Relaxed structures from a DFT study of the reaction O-H* + AlEt3 → O-AlEt2* + C2H6 (first ligand exchange) on hydroxylated monoclinic HfO2(-111), with 2.3 terminal OH and 2.3 bridging OH per nm²

They can include metastable forms and reference structures, such as a clean host or a free molecule. Learned potentials proposed many of the starting structures, and made any amorphous part.

A slab (AlC4H21Hf36O78), relaxed in r2SCAN+rVV10 with the first 45 atoms held:
140
Lattice="11.8704 0 0 -4.9449 11.0328 0 0 0 30" pbc="T T F"
H 5.751 0.775 6.004
H 0.148 4.439 6
H 6.411 8.122 6.001
O 6.536 0.742 6.556
O 0.933 4.409 6.553
O 7.196 8.091 6.554
H 7.313 2.317 6.789
H 1.708 5.995 6.787
H -3.897 9.674 6.787
O 7.827 3.063 7.194
O 2.221 6.74 7.193
O -3.384 10.418 7.194
O 10.59 0.437 7.717
O 4.985 4.115 7.717
O -0.62 7.793 7.717
O 4.18 0.523 7.891
O -1.425 4.201 7.891
O 4.84 7.878 7.891
O 1.743 1.992 8.309
Hf 9.5 2.307 8.263
O 8.008 5.67 8.308
Hf 3.895 5.984 8.263
O 2.403 9.348 8.307
Hf -1.71 9.662 8.263
Hf 6.26 0.164 8.485
O 8.253 0.694 8.528
Hf 3.756 2.563 8.468
Hf 0.655 3.841 8.484
O 2.648 4.372 8.528
Hf -1.849 6.241 8.467
Hf 6.92 7.519 8.484
O -2.957 8.05 8.527
Hf 4.416 9.918 8.467
Hf 0.508 0.409 8.787
Hf 6.774 4.087 8.787
Hf 1.168 7.764 8.787
O 5.817 2.115 9.188
O 0.213 5.793 9.187
O 6.478 9.47 9.187
O -0.555 2.245 9.378
O 5.71 5.923 9.378
O 0.105 9.6 9.378
O 8.502 3.201 9.729
O 2.897 6.879 9.728
O -2.708 10.556 9.728
O 3.696 2.767 10.434
O -1.904 6.442 10.434
O 4.362 10.123 10.435
O 6.611 0.143 10.789
O 1.009 3.825 10.787
O 7.276 7.517 10.79
O 0.208 0.296 10.942
O 6.467 3.978 10.939
O 0.864 7.654 10.938
Hf 5.491 1.98 11.295
Hf -0.109 5.652 11.295
Hf 6.147 9.333 11.295
Hf -0.268 2.277 11.548
Hf 0.389 9.628 11.547
O 4.223 0.412 11.616
O -1.378 4.09 11.62
Hf 5.996 5.96 11.556
O 4.881 7.771 11.601
O 9.628 1.678 11.677
O 4.023 5.358 11.683
O -1.595 9.037 11.674
Hf -2.696 10.855 11.749
Hf 8.51 3.496 11.753
Hf 2.911 7.17 11.759
Hf 8.36 0.12 11.984
Hf 2.756 3.797 11.987
Hf -2.847 7.466 11.981
O 8.034 5.476 12.341
O 1.771 1.795 12.358
O 2.427 9.145 12.358
O 7.236 1.953 12.492
O 1.635 5.629 12.503
O -3.983 9.308 12.539
O 4.544 3.001 12.844
O -1.05 6.684 12.843
O 5.215 10.348 12.857
O -0.28 2.526 13.581
O 5.983 6.253 13.579
O 0.359 9.869 13.579
O 8.811 3.511 13.916
O 3.211 7.195 13.944
O -2.406 10.877 13.914
O 2.424 3.657 14.087
O -3.164 7.346 14.078
O 3.077 11.025 14.068
Hf 1.472 1.686 14.515
Hf 7.725 5.359 14.505
Hf 2.129 9.032 14.504
O 5.59 1.378 14.729
O -0.003 5.067 14.731
Hf 7.589 1.923 14.801
Hf 4.495 3.204 14.808
Hf 1.994 5.605 14.814
Hf -1.104 6.879 14.806
Hf -3.619 9.289 14.756
Hf 5.148 10.579 14.817
O 6.273 8.759 14.851
O 0.257 0.092 15.018
Hf -1.261 3.47 15.038
O 6.502 3.749 14.962
O 0.899 7.45 15.008
Hf -0.598 10.823 15.042
Hf 5.024 7.127 15.116
O 9.663 1.565 15.415
O 4.061 5.225 15.416
O -1.592 8.934 15.449
O 3.908 9.059 15.535
O 3.262 1.655 15.577
O -2.329 5.338 15.554
O 6.746 6.31 16.018
O 0.421 2.717 16.101
O 1.074 10.067 16.097
H 0.932 3.465 16.508
H 1.589 10.815 16.501
O 7.286 1.344 16.727
O 1.695 5.038 16.741
O -3.848 8.711 16.841
H -2.966 8.748 17.231
H 8.056 1.332 17.301
H 2.466 5.022 17.315
H 4.39 7.837 17.361
Al 7.085 7.249 17.486
H 8.256 4.385 17.737
C 5.199 7.603 18.076
H 4.778 5.468 18.316
H -2.541 6.566 18.481
C 8.129 4.796 18.744
C 8.288 6.325 18.744
H 5.175 8.508 18.697
C 4.746 6.388 18.909
H 7.134 4.49 19.077
H 3.728 6.499 19.296
H 8.854 4.297 19.394
H 5.402 6.228 19.767
H 8.166 6.701 19.768

A slab (AlC4H21Hf36O78), relaxed in r2SCAN+rVV10 with the first 45 atoms held:
140
Lattice="11.8704 0 0 -4.9449 11.0328 0 0 0 30" pbc="T T F"
H 5.751 0.775 6.004
H 0.148 4.439 6
H 6.411 8.122 6.001
O 6.536 0.742 6.556
O 0.933 4.409 6.553
O 7.196 8.091 6.554
H 7.313 2.317 6.789
H 1.708 5.995 6.787
H -3.897 9.674 6.787
O 7.827 3.063 7.194
O 2.221 6.74 7.193
O -3.384 10.418 7.194
O 10.59 0.437 7.717
O 4.985 4.115 7.717
O -0.62 7.793 7.717
O 4.18 0.523 7.891
O -1.425 4.201 7.891
O 4.84 7.878 7.891
O 1.743 1.992 8.309
Hf 9.5 2.307 8.263
O 8.008 5.67 8.308
Hf 3.895 5.984 8.263
O 2.403 9.348 8.307
Hf -1.71 9.662 8.263
Hf 6.26 0.164 8.485
O 8.253 0.694 8.528
Hf 3.756 2.563 8.468
Hf 0.655 3.841 8.484
O 2.648 4.372 8.528
Hf -1.849 6.241 8.467
Hf 6.92 7.519 8.484
O -2.957 8.05 8.527
Hf 4.416 9.918 8.467
Hf 0.508 0.409 8.787
Hf 6.774 4.087 8.787
Hf 1.168 7.764 8.787
O 5.817 2.116 9.188
O 0.213 5.793 9.187
O 6.478 9.47 9.187
O -0.556 2.245 9.378
O 5.71 5.923 9.378
O 0.104 9.6 9.378
O 8.502 3.201 9.728
O 2.897 6.879 9.728
O -2.708 10.556 9.728
O 3.698 2.767 10.434
O -1.906 6.441 10.434
O 4.363 10.126 10.437
O 6.614 0.145 10.79
O 1.008 3.823 10.784
O 7.276 7.516 10.791
O 0.207 0.296 10.942
O 6.468 3.979 10.94
O 0.863 7.653 10.938
Hf 5.493 1.98 11.296
Hf -0.11 5.651 11.293
Hf 6.145 9.335 11.298
Hf -0.269 2.277 11.549
Hf 0.39 9.63 11.544
O 4.223 0.413 11.609
O -1.379 4.09 11.618
Hf 5.997 5.96 11.555
O 4.881 7.771 11.6
O 9.628 1.678 11.681
O 4.024 5.357 11.683
O -1.595 9.037 11.676
Hf -2.695 10.857 11.747
Hf 8.509 3.498 11.756
Hf 2.91 7.169 11.757
Hf 8.363 0.119 11.99
Hf 2.756 3.796 11.985
Hf -2.848 7.464 11.982
O 8.031 5.476 12.349
O 1.77 1.796 12.356
O 2.428 9.146 12.355
O 7.237 1.953 12.497
O 1.631 5.624 12.5
O -3.981 9.309 12.537
O 4.545 3.001 12.845
O -1.052 6.682 12.842
O 5.215 10.344 12.867
O -0.279 2.532 13.58
O 5.985 6.261 13.58
O 0.364 9.882 13.573
O 8.808 3.517 13.921
O 3.203 7.184 13.93
O -2.4 10.883 13.91
O 2.425 3.659 14.084
O -3.166 7.346 14.081
O 3.078 11.024 14.076
Hf 1.471 1.689 14.514
Hf 7.719 5.367 14.521
Hf 2.125 9.028 14.497
O 5.594 1.385 14.735
O -0.009 5.067 14.729
Hf -3.612 9.297 14.745
Hf 7.592 1.925 14.802
Hf 4.494 3.208 14.81
Hf 1.99 5.603 14.807
Hf -1.106 6.878 14.804
Hf 5.146 10.574 14.836
O 6.283 8.764 14.864
O 0.26 0.096 15.009
Hf -1.263 3.47 15.038
O 6.502 3.755 14.972
O 0.896 7.448 15.005
Hf -0.593 10.828 15.038
Hf 5.018 7.133 15.106
O 9.665 1.568 15.413
O 4.056 5.232 15.419
O -1.571 8.935 15.429
O 3.903 9.031 15.511
O 3.263 1.659 15.576
O -2.335 5.341 15.566
O 6.723 6.326 16.041
O 0.421 2.718 16.099
O 1.078 10.066 16.094
H 0.931 3.468 16.504
H 1.596 10.813 16.496
O 7.299 1.339 16.729
O 1.689 5.027 16.734
O -3.769 8.716 16.822
H -2.865 8.72 17.158
H 8.078 1.317 17.292
H 2.468 4.994 17.296
H 5.769 10.086 17.314
Al 7.11 7.306 17.477
H 4.42 7.73 17.474
H 7.879 4.35 17.863
C 5.327 8.047 18.023
C 5.293 9.575 18.166
H 4.284 9.979 18.283
H -2.588 6.382 18.456
C 7.829 4.836 18.843
C 8.228 6.318 18.758
H 5.143 7.597 19.008
H 5.883 9.895 19.028
H 6.798 4.714 19.192
H 8.465 4.262 19.525
H 8.191 6.764 19.759

A slab (AlC4H21Hf36O78), relaxed in r2SCAN+rVV10 with the first 45 atoms held:
140
Lattice="11.8704 0 0 -4.9449 11.0328 0 0 0 30" pbc="T T F"
H 5.751 0.775 6.004
H 0.148 4.439 6
H 6.411 8.122 6.001
O 6.536 0.742 6.556
O 0.933 4.409 6.553
O 7.196 8.091 6.554
H 7.313 2.317 6.789
H 1.708 5.995 6.787
H -3.897 9.674 6.787
O 7.827 3.063 7.194
O 2.221 6.74 7.193
O -3.384 10.418 7.194
O 10.59 0.437 7.717
O 4.985 4.115 7.717
O -0.62 7.793 7.717
O 4.18 0.523 7.891
O -1.425 4.201 7.891
O 4.84 7.878 7.891
O 1.743 1.992 8.309
Hf 9.5 2.307 8.263
O 8.008 5.67 8.308
Hf 3.895 5.984 8.263
O 2.403 9.348 8.307
Hf -1.71 9.662 8.263
Hf 6.26 0.164 8.485
O 8.253 0.694 8.528
Hf 3.756 2.563 8.468
Hf 0.655 3.841 8.484
O 2.648 4.372 8.528
Hf -1.849 6.241 8.467
Hf 6.92 7.519 8.484
O -2.957 8.05 8.527
Hf 4.416 9.918 8.467
Hf 0.508 0.409 8.787
Hf 6.774 4.087 8.787
Hf 1.168 7.764 8.787
O 5.817 2.116 9.188
O 0.213 5.793 9.187
O 6.478 9.47 9.187
O -0.556 2.245 9.378
O 5.71 5.923 9.378
O 0.104 9.6 9.378
O 8.502 3.201 9.728
O 2.897 6.879 9.728
O -2.708 10.556 9.728
O 3.702 2.78 10.424
O -1.911 6.452 10.434
O 4.371 10.124 10.439
O 6.623 0.127 10.797
O 1.007 3.842 10.777
O 7.282 7.526 10.805
O 0.202 0.292 10.946
O 6.467 3.982 10.94
O 0.866 7.659 10.946
Hf 5.501 1.967 11.278
Hf -0.112 5.657 11.284
Hf 6.158 9.336 11.293
Hf -0.274 2.286 11.532
O 4.224 0.406 11.555
O -1.389 4.089 11.591
Hf 6.002 5.969 11.571
O 4.881 7.773 11.587
Hf 0.376 9.63 11.598
O 9.628 1.666 11.703
O 4.039 5.363 11.711
O -1.601 9.032 11.691
Hf -2.686 10.868 11.733
Hf 8.502 3.497 11.76
Hf 2.913 7.173 11.764
Hf 8.356 0.109 11.985
Hf 2.759 3.81 11.962
Hf -2.856 7.461 12.01
O 1.769 1.825 12.317
O 8.017 5.468 12.357
O 2.431 9.128 12.391
O 7.224 1.949 12.495
O 1.637 5.645 12.504
O -3.97 9.321 12.575
O 4.538 2.958 12.814
O -1.078 6.645 12.831
O 5.21 10.283 12.875
O -0.272 2.575 13.552
O 6.01 6.356 13.598
O 0.372 9.918 13.621
O -2.329 10.945 13.835
O 8.796 3.507 13.922
O 3.257 7.167 14.008
O 8.034 0.014 14.062
O 2.468 3.698 14.061
O -3.223 7.322 14.119
Hf 1.489 1.726 14.457
Hf 7.715 5.378 14.539
Hf 2.091 9.05 14.519
O 0.032 5.032 14.716
Hf -3.491 9.387 14.739
O 0.257 0.159 14.828
O 5.569 1.34 14.807
Hf 7.569 1.906 14.802
Hf 4.508 3.129 14.766
Hf 1.996 5.6 14.832
Hf -1.103 6.824 14.784
Hf 5.178 10.648 14.809
Hf -1.263 3.464 15.027
O 6.494 3.728 14.958
O 0.921 7.418 15.006
Hf 5.084 7.326 15.121
O -1.487 8.785 15.164
O 6.418 8.852 15.152
Hf -0.709 10.796 15.202
O 9.674 1.574 15.424
O 3.94 9.126 15.496
O 3.24 1.723 15.573
O 4.143 5.132 15.552
O -2.326 5.297 15.571
O 0.419 2.682 16.086
O 6.606 6.147 16.095
O 1.062 10.033 16.145
O -2.588 10.391 16.449
H 0.926 3.438 16.488
H 1.58 10.78 16.54
O 7.335 1.324 16.741
O 1.659 4.976 16.734
H 1.925 0.115 16.861
Al 5.262 5.372 16.987
H 8.137 1.294 17.268
H 2.359 4.927 17.388
H 2.5 7.662 17.417
H 5.078 8.141 17.397
H 5.836 2.996 17.728
C 4.625 7.187 17.709
H 3.321 3.022 18.038
C 5.345 3.851 18.21
C 3.208 7.456 18.223
H 5.281 6.962 18.573
C 4 3.401 18.808
H 2.808 6.601 18.772
H 3.17 8.316 18.898
H 6.031 4.123 19.024
H 3.485 4.214 19.33
H 4.126 2.594 19.535
